Relaxed point defects in InSiAsO6 (P312)

Each is one defect in a periodic cell, named by the atoms that it adds and removes. Nearby atoms may have rearranged, and its site needn't be the most stable one. Unless it was free, the lattice is the bulk crystal's, which may come from another functional.

One O vacancy (As12In12O71Si12), relaxed in HSE06:
107
Lattice="9.4649 0 -4.5967 -4.7324 8.1968 -4.5967 9.4649 16.3937 -4.5967" pbc="T T T"
O 13.306 23.104 -12.498
As 11.814 17.764 -11.487
As 14.186 21.858 -11.518
Si 11.833 23.239 -11.511
O 7.947 13.808 -10.519
O 10.334 14.898 -10.524
O 7.718 16.36 -10.522
O 12.428 16.383 -10.494
O 10.304 17.929 -10.491
O 15.03 17.903 -10.51
O 7.991 18.986 -10.508
O 12.715 19.001 -10.51
O 10.083 20.478 -10.503
O 7.956 22.021 -10.503
In 14.21 16.306 -9.259
In 7.128 12.279 -9.197
In 11.837 12.348 -9.199
In 4.733 16.398 -9.19
In 9.456 16.388 -9.194
In 7.103 20.479 -9.201
In 11.83 20.487 -9.202
O 6.306 13.8 -7.98
O 6.484 8.161 -7.895
O 8.628 9.718 -7.915
O 3.923 9.805 -7.861
O 10.95 10.799 -7.896
O 8.863 12.263 -7.887
O 13.572 12.274 -7.875
O 10.977 13.827 -7.873
O 15.708 13.838 -7.895
O 8.582 14.9 -7.875
O 13.301 14.893 -7.883
O 3.783 14.979 -7.923
O 6.476 16.362 -7.9
O 11.206 16.367 -7.878
O 15.963 16.39 -7.909
O 3.861 17.926 -7.887
O 8.608 17.906 -7.859
O 13.36 17.902 -7.892
O 6.199 18.984 -7.878
O 10.935 18.994 -7.87
O 8.84 20.448 -7.868
O 4.102 20.468 -7.899
O 6.245 22 -7.894
O 6.186 10.779 -7.828
As 4.637 13.526 -7.1
Si 7.098 6.81 -6.913
As 7.15 9.524 -6.909
As 2.375 9.582 -6.915
As 11.835 9.557 -6.912
Si 9.484 10.931 -6.906
Si 14.192 10.932 -6.894
As 9.46 13.665 -6.892
As 14.199 13.665 -6.9
Si 2.368 15.037 -6.896
Si 7.054 14.976 -6.932
Si 11.829 15.029 -6.889
As 7.083 17.735 -6.891
As 11.841 17.754 -6.91
Si 4.715 19.116 -6.908
Si 4.83 10.794 -6.693
O 5.571 14.788 -6.015
O 7.979 2.584 -5.884
O 5.327 4.068 -5.926
O 10.062 4.062 -5.874
O 3.216 5.636 -5.927
O 7.944 5.602 -5.912
O 0.902 6.713 -5.923
O 5.629 6.678 -5.924
O 10.35 6.693 -5.926
O 7.753 8.14 -5.939
O -1.742 8.172 -5.91
O 3.005 8.193 -5.934
O 0.87 9.729 -5.93
O 10.323 9.713 -5.928
O -1.466 10.787 -5.914
O 3.275 10.831 -5.922
O 8.014 10.763 -5.92
O 5.37 12.162 -5.859
O 0.615 12.263 -5.918
O 10.09 12.268 -5.911
O 3.166 13.834 -5.92
O 7.94 13.798 -5.924
O 10.358 14.893 -5.898
O 7.676 16.339 -5.903
O 5.64 9.599 -5.843
In 7.028 4.115 -4.647
In 4.72 8.129 -4.561
In 0.008 8.185 -4.611
In 7.088 12.291 -4.61
In 9.453 16.405 -4.617
O 6.23 2.627 -3.298
O 4.113 4.063 -3.299
O 1.509 5.601 -3.287
O 6.235 5.621 -3.307
O -0.897 6.667 -3.298
O 3.818 6.668 -3.301
O 1.749 8.162 -3.304
O 6.442 8.185 -3.268
O 3.882 9.718 -3.294
O 6.196 10.803 -3.274
Si -0.006 2.719 -2.281
Si 4.731 2.727 -2.314
As 0.001 5.448 -2.298
As 4.728 5.454 -2.299
Si 2.356 6.819 -2.303
O 0.858 1.521 -1.303
